Relaxed structures: MoNi on amorphous HfO2

The learned potential PET-MAD made the oxide and the electrode by melting and quenching. DFT then relaxed the atoms toward forces of 0.1 eV/Å.

A periodic stack of oxide and electrode (Hf42Mo46Ni45O84), relaxed in r2SCAN:
217
Lattice="10.5 0 0 0 10.5 0 0 0 26.0525" pbc="T T T"
Hf 5.021 10.365 0.015
Hf 0.431 9.29 0.329
Hf 7.925 1.484 0.478
Hf 1.825 1.744 0.464
Hf 6.349 4.497 0.577
O 8.197 5.493 0.805
O 9.202 10.418 0.993
O 9.599 2.585 1.066
O 1.934 8.237 1.37
O 1.396 0.127 1.606
O 6.689 0.095 1.561
O 2.608 5.622 1.65
O 6.661 2.729 1.66
O 9.968 8.009 1.67
O 7.497 7.75 1.761
O 4.192 9.873 1.777
O 10.333 4.916 1.895
O 1.691 2.706 2.286
Hf 0.981 6.652 2.273
O 6.222 5.089 2.501
Hf 8.507 9.311 2.494
Hf 8.262 5.962 2.906
Hf 2.513 9.439 2.905
Hf 10.108 3.147 3.022
O 4.359 1.771 3.053
Hf 5.507 0.052 3.294
Hf 5.849 3.318 3.511
O 9.56 1.311 3.655
O 8.515 4.149 3.808
O 10.089 6.443 3.849
Hf 2.631 2.412 3.949
O 1.741 7.816 3.925
O 7.013 9.393 3.9
O 1.84 0.501 4.238
O 4.122 9.338 4.293
O 6.558 1.544 4.351
O 4.024 3.864 4.421
O 9.557 9.076 4.372
O 7.489 6.662 4.623
O 0.924 3.349 4.651
Hf 10.442 0.355 5.161
O 6.5 3.999 5.378
Hf 0.377 7.352 5.51
Hf 7.728 8.821 5.694
Hf 8.163 5.269 6.037
Hf 3.98 8.173 6.037
O 4.718 6.336 6.124
O 8.402 0.3 6.184
Hf 7.18 2.054 6.244
O 10.302 5.412 6.277
Hf 4.587 4.374 6.36
O 5.867 8.985 6.377
O 0.67 9.274 6.409
O 8.837 3.251 6.519
O 2.157 7.074 6.518
O 8.873 7.361 6.493
O 5.093 2.197 6.648
O 0.539 1.563 6.652
Hf 0.649 3.571 6.724
O 2.63 3.908 6.916
Ni 2.33 9.722 7.496
Ni 4.788 0.404 7.565
Ni 4.74 6.382 8.155
Ni 10.199 5.609 8.287
Ni 6.414 9.1 8.296
Mo 8.715 0.158 8.382
Ni 6.762 4.922 8.389
Mo 0.094 9.028 8.396
Mo 8.541 7.545 8.546
Ni 0.362 1.448 8.562
Mo 5.412 2.793 8.594
Mo 2.052 6.755 8.573
Mo 8.681 3.355 8.706
Ni 4.145 8.791 8.656
Mo 2.753 4.481 8.988
Mo 3.09 0.701 9.262
Mo 6.669 0.978 9.505
Mo 6.471 6.976 9.828
Ni 8.455 5.393 10.035
Ni 5.029 4.653 10.175
Mo 2.292 8.739 10.287
Mo 0.5 4.585 10.365
Mo 8.007 9.339 10.435
Mo 10.299 7.216 10.504
Mo 0.293 10.296 10.535
Ni 7.044 3.43 10.573
Mo 4.043 6.864 10.584
Mo 1.416 2.328 10.676
Mo 9.13 1.888 10.756
Mo 4.316 2.172 10.842
Mo 5.065 9.801 10.898
Ni 3.035 4.384 11.564
Ni 2.657 0.222 11.753
Ni 8.233 7.128 11.82
Ni 6.577 1.457 11.929
Mo 1.871 6.562 11.869
Ni 6.635 5.315 11.956
Ni 6.021 7.661 12.149
Ni 9.236 4.862 12.176
Ni 9.505 9.185 12.38
Ni 0.471 0.743 12.794
Ni 5.096 3.476 12.758
Mo 2.523 2.442 12.999
Mo 1.265 8.793 12.993
Ni 4.511 0.858 13.123
Ni 10.064 2.819 13.058
Mo 4.532 6.042 13.112
Mo 3.851 8.744 13.133
Mo 6.492 9.819 13.091
Ni 1.118 4.55 13.159
Ni 10.148 6.787 13.204
Ni 8.555 0.75 13.32
Mo 7.695 3.302 13.265
Ni 8.308 8.354 14.051
Ni 2.433 0.268 14.175
Mo 7.656 5.984 14.161
Ni 3.242 4.429 14.33
Ni 6.443 1.491 14.406
Ni 1.825 6.503 14.392
Ni 6.007 7.87 14.616
Mo 9.82 4.822 14.887
Mo 10.37 10.225 15.041
Mo 5.808 4.012 15.052
Mo 1.001 2.394 15.162
Ni 2.271 8.688 15.31
Mo 10.335 7.758 15.444
Mo 8.848 2.146 15.47
Mo 3.938 2.207 15.487
Mo 4.745 10.066 15.471
Mo 3.953 6.857 15.625
Mo 7.586 9.998 15.816
Mo 1.719 4.67 16.276
Ni 6.147 6.157 16.307
Ni 8.06 7.489 16.319
Mo 7.859 4.23 16.541
Mo 2.305 0.399 16.583
Mo 6.174 1.802 16.773
Mo 4.053 4.455 17.008
Ni 1.867 6.972 17.006
Ni 5.803 8.423 16.963
Ni 10.03 5.963 17.078
Ni 0.077 0.988 17.275
Ni 0.886 9.105 17.302
Ni 3.452 8.876 17.424
Mo 10.289 3.453 17.716
Ni 4.302 0.743 17.819
Ni 8.358 1.395 17.799
Mo 9.064 9.366 17.805
Mo 2.136 2.509 18.019
Ni 4.398 6.705 18.04
Ni 6.519 10.324 18.229
O 7.386 4.825 18.442
Hf 7.072 6.78 18.845
O 8.636 8.018 19.357
Hf 1.765 10.272 19.578
O 10.054 4.212 19.707
O 5.266 7.194 19.72
O 1.838 1.85 19.892
Hf 8.087 3.867 20.021
O 10.187 10.232 20.036
O 1.488 8.373 20.177
O 6.339 10.038 20.196
O 7.125 2.177 20.36
O 4.343 2.759 20.4
Hf 8.311 0.413 20.585
O 3.705 10.331 20.569
O 7.333 5.71 20.705
Hf 10.135 8.279 20.856
Hf 4.807 8.692 20.91
Hf 5.376 1.241 21.034
O 2.294 4.691 20.995
Hf 2.748 2.576 21.613
Hf 0.311 4.74 21.578
O 9.675 6.525 21.913
O 8.543 9.304 21.868
O 9.293 1.492 21.999
O 8.637 4.04 22.1
O 3.374 7.968 22.319
O 0.896 3.046 22.386
O 1.847 0.666 22.519
O 6.911 0.905 22.503
Hf 3.272 5.732 22.49
O 5.317 6.211 22.565
O 5.695 9.116 22.643
O 4.274 1.55 22.724
Hf 7.341 5.661 22.699
O 0.508 8.711 22.659
O 1.322 5.822 23.064
O 3.412 3.886 23.282
Hf 0.164 1.451 23.411
O 6.297 3.77 23.358
Hf 2.308 9.369 23.387
Hf 7.929 2.53 23.452
Hf 7.533 9.667 23.537
O 7.305 7.496 23.602
Hf 10.487 7.1 23.944
Hf 5.137 7.635 24.118
Hf 4.735 2.718 24.32
O 9.818 3.033 24.29
O 8.88 5.769 24.437
O 8.587 0.769 24.501
O 3.506 6.408 24.499
O 3.935 9.3 24.727
O 1.408 8.365 24.858
O 9.27 8.5 24.999
O 0.926 0.517 25.116
O 6.135 1.35 25.16
O 6.439 8.994 25.328
O 7.722 3.372 25.471
O 6.05 6.3 25.511
O 3.615 1.432 25.721
O 1.435 3.532 25.71
O 0.639 6.016 25.692
Hf 2.605 5.195 25.849
Hf 7.81 7.266 25.805
O 4.476 4.053 25.889
Hf 9.794 4.35 25.887

A periodic stack of oxide and electrode (Hf42Mo46Ni45O84), relaxed in r2SCAN:
217
Lattice="10.5 0 0 0 10.5 0 0 0 25.9814" pbc="T T T"
O 6.85 1.054 0.069
O 4.096 3.721 0.091
O 9.775 0.345 0.201
Hf 8.254 5.694 0.173
Hf 3.01 2.012 0.349
O 1.316 6.135 0.392
Hf 6.253 3.029 0.651
O 4.242 8.724 0.801
Hf 5.39 10.397 0.911
Hf 5.627 7.069 0.975
O 8.165 3.757 1.068
O 3.73 6.268 1.232
O 6.941 9.056 1.255
O 9.727 8.334 1.487
O 4.744 1.804 1.619
O 9.686 5.601 1.595
O 1.77 8.514 1.585
O 2.211 0.545 1.672
O 2.046 3.165 1.8
Hf 10.41 3.708 1.751
Hf 0.236 10.123 1.874
O 7.305 6.438 2.043
O 5.55 4.298 2.188
Hf 3.582 4.616 2.341
Hf 0.583 6.904 2.418
O 10.412 1.741 2.517
O 7.044 2.216 2.723
Hf 8.101 8.292 2.843
O 5.146 10.234 2.879
O 8.855 10.226 2.892
O 5.122 7.679 2.969
Hf 3.461 8.923 3.077
O 1.026 4.929 3.165
Hf 7.253 4.443 3.306
Hf 1.952 1.637 3.473
O 9.142 3.617 3.749
Hf 8.629 1.465 3.834
Hf 5.324 1.641 3.818
O 3.542 2.979 3.834
O 2.101 7.406 3.833
O 9.581 7.266 3.902
O 0.901 10.157 3.916
O 4.183 5.566 4.039
O 3.343 0.37 4.275
O 7.204 8.595 4.586
O 6.052 3.561 4.655
O 7.187 5.917 4.666
O 6.853 0.823 4.86
Hf 5.563 7.147 4.922
O 0.913 2.282 5.031
Hf 0.34 4.248 5.069
O 3.961 8.521 5.214
Hf 4.256 4.067 5.537
O 9.206 0.682 5.601
O 2.139 4.966 5.688
Hf 2.594 6.972 5.835
Hf 8.538 6.952 5.883
Hf 0.338 9.954 5.887
O 4.587 1.939 5.99
O 9.652 5.355 6.124
Hf 3.888 0.039 6.3
Hf 7.498 10.008 6.325
O 4.496 6.026 6.376
O 1.108 8.108 6.364
O 9.199 8.8 6.364
O 6.724 7.63 6.66
Ni 0.179 2.409 6.876
O 1.944 0.078 6.955
O 5.6 9.991 7.024
Ni 2.156 4.123 7.48
Ni 9.039 4.081 7.521
Mo 2.213 1.831 8.136
Mo 4.658 2.625 8.098
Ni 6.767 4.768 8.318
Mo 4.399 5.137 8.309
Ni 9.202 8.375 8.332
Ni 1.149 7.892 8.358
Mo 6.496 7.356 8.666
Ni 9.719 1.682 8.844
Ni 7.783 0.069 8.866
Ni 3.793 7.648 8.885
Mo 2.522 9.827 8.989
Mo 5.097 9.836 9.046
Mo 0.284 3.926 9.214
Ni 2.123 5.911 9.209
Mo 8.998 5.916 9.349
Mo 7.808 2.958 9.416
Ni 10.096 10.123 9.756
Ni 6.092 1.361 10.031
Ni 3.689 1.307 10.095
Mo 2.872 3.75 10.208
Ni 1.254 1.549 10.252
Ni 5.412 3.645 10.263
Ni 10.441 7.829 10.423
Mo 7.867 8.569 10.354
Ni 4.281 5.917 10.611
Mo 6.762 5.747 10.758
Ni 5.398 8.12 10.814
Ni 8.311 0.957 11.04
Mo 2.51 7.708 11.039
Ni 0.683 5.565 11.091
Mo 9.299 3.571 11.366
Mo 1.225 9.828 11.488
Ni 3.837 9.901 11.493
Ni 1.226 3.28 11.927
Mo 9.014 6.345 11.922
Mo 6.243 10.257 11.933
Ni 10.32 1.276 12.111
Ni 4.56 2.032 12.107
Mo 6.913 2.753 12.162
Ni 4.841 4.372 12.501
Mo 2.7 5.457 12.539
Mo 9.041 9.279 12.562
Ni 7.023 7.734 12.7
Ni 2.244 1.133 12.8
Mo 4.54 7.5 13.067
Mo 0.541 7.602 13.137
Mo 6.786 5.26 13.435
Ni 2.663 9.187 13.492
Ni 4.416 0.425 13.793
Mo 2.987 3.264 13.8
Mo 0.432 5.007 13.767
Mo 8.424 1.099 13.887
Ni 8.685 3.817 13.926
Ni 0.396 10.382 13.959
Mo 0.363 2.438 14.317
Ni 8.85 6.576 14.336
Mo 6.513 9.845 14.375
Mo 6.127 2.501 14.544
Ni 2.551 6.87 14.565
Mo 6.479 7.262 15.113
Mo 4.493 5.276 15.294
Mo 8.951 9.055 15.285
Mo 2.491 0.714 15.43
Mo 1.283 8.791 15.54
Mo 4.1 8.582 15.675
Ni 2.019 4.807 15.771
Ni 0.329 6.647 15.775
Mo 7.411 4.805 15.943
Ni 8.618 2.62 16.044
Ni 3.824 2.844 15.967
Ni 9.927 4.572 16.087
Ni 7.446 0.64 16.329
Mo 4.992 0.554 16.401
Mo 10.246 0.605 16.547
Mo 1.143 2.755 16.689
Ni 8.504 6.977 16.702
Ni 6.574 8.913 16.879
Mo 2.927 6.956 17.122
Mo 6.026 3.135 17.178
Mo 5.478 6.35 17.368
Ni 3.741 4.449 17.611
Mo 2.185 9.993 17.635
Mo 0.14 8.317 17.773
Ni 3.266 1.77 17.901
Mo 8.501 9.603 18.117
Ni 4.481 9.051 18.17
Mo 8.586 1.647 18.338
Ni 6.325 0.411 18.54
O 6.916 2.896 19.02
Hf 8.343 6.458 19.116
O -0.001 6.836 19.131
O 2.351 0.743 19.358
O 6.477 5.781 19.531
Hf 1.029 2.3 19.69
O 7.988 8.276 19.694
O 5.175 10.001 19.928
O 9.602 2.141 20.168
O 1.444 4.196 20.168
Hf 5.941 4.04 20.343
O 4.226 2.876 20.454
Hf 3.862 0.838 20.701
Hf 0.671 6.032 20.826
Hf 6.952 9.498 20.881
O 9.073 5.687 20.956
O 8.915 10.263 21.237
O 2.663 6.115 21.41
O 2.056 2.05 21.625
O 7.455 3.47 21.614
O 2.76 9.786 21.703
Hf 8.489 1.66 21.824
Hf 2.905 3.984 21.757
O 6.63 0.784 21.95
O 0.687 7.865 21.871
O 4.833 4.55 22.214
O 4.903 8.044 22.275
Hf 2.88 7.88 22.448
O 7.771 8.326 22.428
O 0.404 4.957 22.602
Hf 9.797 9.082 22.63
Hf 8.671 4.786 22.702
O 4.278 1.146 22.758
O 0.384 0.263 23.194
O 9.385 2.879 23.22
Hf 2.53 0.372 23.449
O 6.909 5.653 23.361
Hf 6.301 7.587 23.609
O 2.812 4.16 23.815
O 8.335 0.634 23.932
Hf 5.982 0.985 23.929
O 2.075 6.727 24.041
Hf 4.93 4.677 24.261
O 2.7 9.069 24.272
O 6.067 2.952 24.473
Hf 1.01 5.09 24.534
O 9.538 8.61 24.506
Hf 10.16 1.598 24.624
O 9.418 5.468 24.557
O 6.269 9.525 24.561
O 4.668 6.778 24.844
O 1.709 1.578 24.872
O 4.235 0.743 25.257
O 7.335 7.422 25.497
Hf 8.182 9.564 25.523
O 0.188 3.398 25.735
Hf 2.72 7.547 25.808
O 6.288 5.098 25.919

A periodic stack of oxide and electrode (Hf42Mo46Ni45O84), relaxed in r2SCAN:
217
Lattice="10.5 0 0 0 10.5 0 0 0 25.9707" pbc="T T T"
O 4.531 9.635 0.021
O 5.429 4.148 0.144
Hf 0.756 4.241 0.085
O 9.321 7.892 0.318
Hf 1.051 0.518 0.353
O 7.516 5.993 0.383
O 7.146 9.387 0.38
O 9.388 0.396 0.531
Hf 4.435 5.911 0.636
O 2.987 7.449 0.683
Hf 0.848 7.441 0.886
Hf 7.743 4.044 0.97
O 5.362 1.606 1.123
Hf 3.71 2.998 1.116
Hf 7.532 7.741 1.364
O 1.791 3.325 1.701
O 9.627 3.413 1.734
O 0.621 5.612 1.759
O 2.208 9.798 1.782
O 5.501 7.375 1.93
Hf 3.981 8.931 1.966
O 0.639 0.944 2.335
O 4.073 4.835 2.271
Hf 9.173 1.29 2.488
O 7.464 2.671 2.54
O 0.163 8.18 2.671
O 7.109 5.219 2.833
O 7.542 0.166 2.974
O 3.968 2.417 3.042
O 4.827 10.271 3.091
Hf 5.837 1.554 3.169
Hf 0.608 4.058 3.259
O 8.039 7.823 3.318
Hf 1.184 9.788 3.597
O 3.23 8.361 3.789
O 9.61 5.232 4.149
Hf 6.176 6.607 4.121
O 9.549 2.642 4.2
Hf 3.653 4.134 4.207
O 1.955 5.444 4.204
Hf 7.877 4.001 4.34
O 9.771 10.493 4.259
Hf 9.844 7.2 4.353
O 1.872 2.998 4.541
O 5.89 3.242 4.512
O 2.465 0.233 4.816
O 4.432 5.989 4.791
Hf 7.706 9.602 4.753
O 6 8.472 4.894
O 6.104 0.65 5.087
O 0.972 8.125 5.066
Hf 4.335 9.796 5.14
Hf 2.644 7.019 5.415
O 7.205 5.614 5.494
O 8.788 8.063 5.787
Hf 9.418 1.56 5.979
Hf 2.462 1.869 6.124
O 3.973 3.339 6.13
O 7.813 2.911 6.207
O 8.242 0.073 6.392
O 3.578 8.508 6.434
Hf 5.738 2.251 6.482
O 4.185 0.806 6.593
O 0.678 1.375 6.817
Mo 7.724 5.55 7.583
Mo 0.651 5.283 7.832
Mo 9.079 7.391 7.784
Ni 2.995 3.818 7.9
Ni 7.322 0.351 8.015
Ni 2.888 6.32 7.984
Ni 2.654 8.755 8.145
Mo 0.445 2.758 8.375
Mo 8.479 3.02 8.399
Ni 4.252 0.772 8.552
Ni 4.93 5.295 8.619
Ni 6.163 2.215 9.013
Mo 0.977 7.272 9.404
Ni 8.515 9.236 9.402
Mo 6.881 7.008 9.526
Ni 4.376 7.46 9.454
Mo 5.851 9.584 9.543
Mo 9.469 5.08 9.735
Mo 2.4 1.7 9.752
Ni 4.404 3.237 9.842
Ni 6.8 4.42 9.773
Ni 0.748 9.746 9.771
Mo 2.151 4.805 9.948
Mo 7.811 1.003 10.246
Ni 10.097 1.38 10.218
Mo 3.069 9.461 10.43
Ni 9.294 7.427 10.63
Ni 8.488 3.239 11.146
Ni 0.616 3.304 11.129
Mo 4.707 5.322 11.111
Mo 4.708 0.783 11.241
Ni 2.855 6.999 11.261
Ni 9.633 9.909 11.582
Ni 3.03 2.992 11.722
Mo 7.233 9.263 11.653
Mo 7.436 5.832 11.815
Mo 1.494 0.677 11.921
Ni 5.899 3.338 11.92
Mo 5.049 7.966 11.912
Mo 0.894 8.066 12.031
Mo 9.902 5.204 12.349
Ni 7.245 1.416 12.54
Ni 1.97 5.146 12.562
Mo 9.701 1.835 12.916
Ni 9.061 7.801 12.945
Mo 3.186 9.291 13.088
Ni 7.945 3.676 13.419
Ni 3.55 1.426 13.543
Mo 1.357 2.879 13.719
Ni 6.01 5.269 13.742
Mo 5.668 10.39 13.655
Mo 3.966 3.88 13.752
Mo 3.822 6.549 13.841
Ni 8.375 10.066 13.825
Mo 6.732 7.875 13.932
Mo 0.325 9.735 13.862
Ni 0.297 6.604 14.239
Ni 5.825 2.381 14.339
Ni 8.309 5.998 14.332
Ni 8.118 1.641 14.962
Mo 10.036 4.294 14.957
Mo 2.07 7.972 15.139
Ni 2.23 0.236 15.165
Ni 2.175 5.061 15.255
Ni 4.612 8.527 15.327
Mo 9.123 8.124 15.532
Mo 0.12 1.52 15.604
Ni 7.265 4.176 15.631
Ni 2.797 2.609 15.827
Mo 6.816 9.782 15.912
Mo 4.494 0.653 15.985
Mo 4.76 4.348 16.097
Mo 6.289 6.702 16.21
Mo 0.482 9.499 16.643
Ni 3.675 6.676 16.655
Mo 6.522 2.089 16.785
Ni 8.924 2.975 16.848
Mo 8.729 5.768 16.936
Mo 0.696 6.443 16.961
Ni 3.067 9.273 17.026
Mo 0.818 3.821 17.075
Mo 8.805 0.315 17.183
Ni 2.048 0.986 17.498
Mo 5.325 8.408 17.809
Ni 4.357 2.204 17.892
Mo 3.108 4.412 17.917
Mo 8.154 8.401 17.881
Ni 6.783 4.285 18.057
Ni 6.225 0.223 18.391
Ni 9.441 4.34 18.745
O 1.048 7.393 18.706
Ni 8.049 2.104 18.786
O 1.411 0.59 19.273
O 3.911 3.126 19.589
O 3.114 5.694 19.591
O 8.988 8.433 19.735
Hf 0.648 9.179 19.652
O 6.347 4.325 20.039
Hf 1.094 5.797 19.961
O 4.939 8.047 19.974
Hf 4.999 5.99 20.084
O 1.105 3.589 20.202
Hf 2.312 2.016 20.256
O 5.966 0.094 20.448
Hf 5.713 2.207 20.406
Hf 8.065 10.309 20.534
O 7.848 1.873 20.642
O 9.517 4.935 20.583
O 2.3 9.34 21.049
O 0.445 7.55 21.147
Hf 4.295 9.581 21.202
O 10.129 10.057 21.305
O 7.081 6.401 21.388
O 3.936 1.235 21.468
Hf 8.941 7.453 21.61
Hf 7.76 4.413 21.699
O 1.724 5.365 21.879
O 7.572 8.907 21.915
O 4.483 6.003 22.055
O 1.566 2.111 22.233
O 6.278 3.007 22.231
Hf 0.394 3.829 22.172
O 9.111 3.007 22.822
O 9.238 5.666 22.805
Hf 0.902 9.228 22.757
O 4.786 8.8 22.977
Hf 6.011 7.113 23.069
Hf 2.822 5.537 23.51
O 2.177 7.529 23.466
O 9.791 8.14 23.476
Hf 3.06 1.756 23.618
O 3.899 3.691 23.572
O 6.851 5.11 23.635
O 2.603 10.253 23.59
O 10.261 0.174 24.037
O 1.284 4.138 23.971
Hf 5.806 3.436 24.12
O 7.654 0.395 24.25
O 5.03 1.439 24.175
O 7.489 7.691 24.31
Hf 9.111 1.939 24.505
O 4.547 6.745 24.627
Hf 8.961 6.213 24.703
Hf 3.32 8.614 24.677
Hf 8.818 9.39 24.861
O 0.435 6.213 25.282
O 9.156 4.275 25.38
O 0.311 2.276 25.498
O 7.313 2.524 25.478
O 1.293 9.099 25.506
Hf 6.057 0.49 25.612
O 2.763 1.669 25.695
O 2.881 4.836 25.819

A periodic stack of oxide and electrode (Hf42Mo46Ni45O84), relaxed in r2SCAN:
217
Lattice="10.5 0 0 0 10.5 0 0 0 26.0141" pbc="T T T"
Hf 3.048 4.268 0.015
Hf 5.619 1.834 0.099
Hf 8.269 9.457 0.26
Hf 5.499 6.745 0.382
O 9.855 8.118 0.418
O 1.712 0.197 0.725
O 4.369 0.347 0.916
O 1.347 5.165 0.923
O 7.018 0.692 1.156
O 4.773 3.264 1.241
O 1.836 7.917 1.155
O 6.747 8.476 1.171
O 6.918 5.551 1.33
O 4.264 8.285 1.412
O 9.394 4.829 1.527
O 3.846 5.708 1.52
O 10.29 2.136 1.707
O 2.418 2.917 1.866
O 9.294 10.024 2.002
Hf 5.626 9.794 2.35
Hf 0.574 3.935 2.412
Hf 0.09 8.398 2.357
Hf 2.421 0.869 2.589
Hf 8.451 1.312 2.687
O 7.391 3.045 2.724
Hf 3.369 7.186 2.927
Hf 3.994 3.957 3.003
Hf 7.951 4.9 3.028
O 9.11 7.259 3.145
O 1.192 9.873 3.339
O 1.337 7.017 3.447
O 3.992 0.099 3.505
O 7.047 0.138 3.675
O 5.055 8.369 3.741
O 2.108 4.525 3.809
O 4.655 5.671 3.786
O 9.639 4.026 3.962
O 1.695 1.774 4.232
O 9.376 1.214 4.547
O 7.175 5.875 4.63
O 4.313 2.921 4.682
Hf 8.46 7.376 5.019
O 3.207 7.397 5.05
Hf 0.701 0.037 5.27
Hf 1.596 6.126 5.32
Hf 4.327 9.35 5.417
O 9.544 9.299 5.43
O 7.055 8.703 5.6
Hf 7.764 0.109 5.675
Hf 2.413 3.083 5.744
Hf 4.947 6.027 5.757
O 10.246 6.79 5.786
O 7.517 2.285 5.917
Hf 9.575 2.943 5.881
O 2.498 9.943 5.938
O 0.738 4.239 5.993
O 5.559 0.37 6.095
O 3.203 5.04 6.141
O 0.663 1.719 6.488
Hf 5.54 2.495 6.532
O 5.81 4.487 6.628
O 5.077 7.856 6.703
O 3.541 2.401 7.212
Ni 10.125 5.265 7.203
Mo 9.73 8.066 7.501
Mo 7.014 8.186 7.621
Ni 1.742 9.227 7.669
Ni 8.086 1.738 7.859
Ni 7.955 5.862 8.086
Ni 5.925 0.381 8.218
Mo 0.032 0.781 8.29
Ni 1.701 6.856 8.411
Ni 4.28 8.06 8.417
Ni 5.885 4.45 8.557
Mo 8.195 9.962 8.932
Mo 9.291 3.588 9.062
Mo 3.876 2.437 9.244
Ni 1.523 4.514 9.283
Mo 10.047 5.993 9.474
Ni 6.048 6.649 9.475
Mo 3.659 5.855 9.556
Ni 2.038 0.063 9.693
Mo 6.457 2.484 9.739
Mo 0.332 8.578 9.68
Ni 8.264 7.625 9.753
Ni 6.165 8.987 9.949
Mo 0.819 2.26 9.984
Ni 2.809 8.281 10.092
Mo 4.402 0.159 10.158
Ni 8.988 1.2 10.307
Ni 7.764 5.002 10.495
Ni 1.552 6.319 10.955
Mo 5.235 4.64 11.097
Ni 6.73 0.625 11.203
Mo 2.771 3.919 11.426
Ni 8.225 9.254 11.508
Mo 0.225 10.216 11.514
Ni 8.463 2.933 11.608
Mo 10.432 4.475 11.571
Ni 2.497 1.409 11.654
Ni 4.762 2.147 11.716
Mo 6.845 7.032 11.818
Mo 9.567 7.18 11.939
Ni 3.176 9.62 11.946
Mo 3.823 6.81 12.114
Mo 5.55 9.155 12.42
Ni 0.182 2.072 12.46
Ni 8.721 0.683 12.739
Mo 1.484 8.02 12.799
Mo 6.467 3.408 12.915
Ni 8.468 4.965 12.927
Ni 1.836 5.27 13.253
Ni 1.723 0.04 13.484
Ni 6.503 0.734 13.582
Ni 9.598 9.037 13.696
Mo 4.109 1.149 13.792
Mo 4.087 4.278 13.92
Ni 8.5 2.592 14.051
Mo 1.993 2.681 14.093
Mo 5.675 6.393 14.084
Ni 8.202 6.928 14.132
Ni 10.399 3.951 14.194
Mo 0.144 6.605 14.432
Mo 3.71 8.994 14.398
Mo 6.765 8.782 14.627
Mo 10.381 0.907 14.821
Ni 7.31 4.659 15.001
Mo 2.873 6.746 15.095
Ni 1.172 8.828 15.275
Mo 6.207 2.545 15.4
Mo 7.962 0.364 15.549
Mo 2.495 0.469 15.844
Ni 3.711 2.684 15.985
Mo 1.694 4.599 16.082
Mo 9.365 5.358 16.124
Mo 9.213 8.307 16.133
Mo 5.32 0.051 16.248
Mo 4.962 5.04 16.26
Mo 9.226 2.652 16.421
Ni 7.171 6.652 16.381
Mo 5.023 7.876 16.592
Mo 0.047 10.385 17.026
Mo 1.292 2.325 17.183
Mo 0.667 7.276 17.299
Mo 2.894 8.905 17.34
Ni 7.367 4.225 17.375
Ni 7.119 9.076 17.496
Ni 7.343 1.411 17.62
Ni 3.073 6.258 17.581
Ni 5.477 2.772 17.674
Ni 3.766 1.185 17.91
Mo 3.448 3.923 18.074
Ni 10.439 4.383 18.122
Ni 8.809 6.443 18.182
O 0.927 1.261 19.16
O 0.243 7.752 19.223
Hf 9.377 1.893 19.259
O 2.818 9.169 19.348
O 6.722 8.548 19.655
O 4.008 0.969 19.78
Hf 0.919 9.627 19.876
O 9.866 3.705 19.957
O 9.423 10.369 20
O 3.683 3.626 20.12
O 8.49 6.072 20.108
Hf 4.719 9.364 20.137
O 7.649 2.268 20.265
O 6.271 4.569 20.298
O 4.596 7.177 20.321
Hf 2.388 2.043 20.511
Hf 6.534 6.616 20.611
Hf 5.569 2.307 20.683
Hf 3.446 5.572 20.707
Hf 10.394 6.737 20.923
O 6.045 0.201 21.042
O 1.593 5.725 21.132
Hf 7.887 9.646 21.091
Hf 8.206 4.112 21.151
O 1.768 0.317 21.422
O 1.003 8.387 21.609
O 8.993 8.027 21.882
O 4.001 1.96 22.04
O 3.979 9.185 22.102
O 6.504 8.139 22.25
O 1.611 2.954 22.351
O 4.335 5.128 22.407
O 9.703 5.448 22.403
O 7.105 5.615 22.409
O 6.526 2.971 22.544
O 9.181 2.953 22.585
O 8.139 0.246 22.663
Hf 2.087 9.453 22.913
Hf 0.317 4.085 23.434
Hf 8.145 7.049 23.461
Hf 5.549 9.46 23.575
Hf 2.869 1.853 23.654
Hf 5.637 4.53 23.688
Hf 8.006 1.819 23.782
O 1.174 0.555 24.03
O 3.599 10.435 24.24
O 1.626 5.343 24.43
O 6.199 0.715 24.459
O 7.593 8.65 24.536
O 1.865 8.25 24.6
O 4.301 2.916 24.688
O 6.861 5.954 24.836
O 9.475 6.098 24.868
O 9.688 3.283 25.038
O 4.832 8.278 24.994
O 1.755 2.837 25.137
O 7.005 3.224 25.239
O 4.457 5.439 25.17
O 9.046 0.669 25.293
Hf 0.353 1.443 25.748
Hf 0.841 6.766 25.659
Hf 8.296 4.744 25.88
Hf 3.116 9.266 26
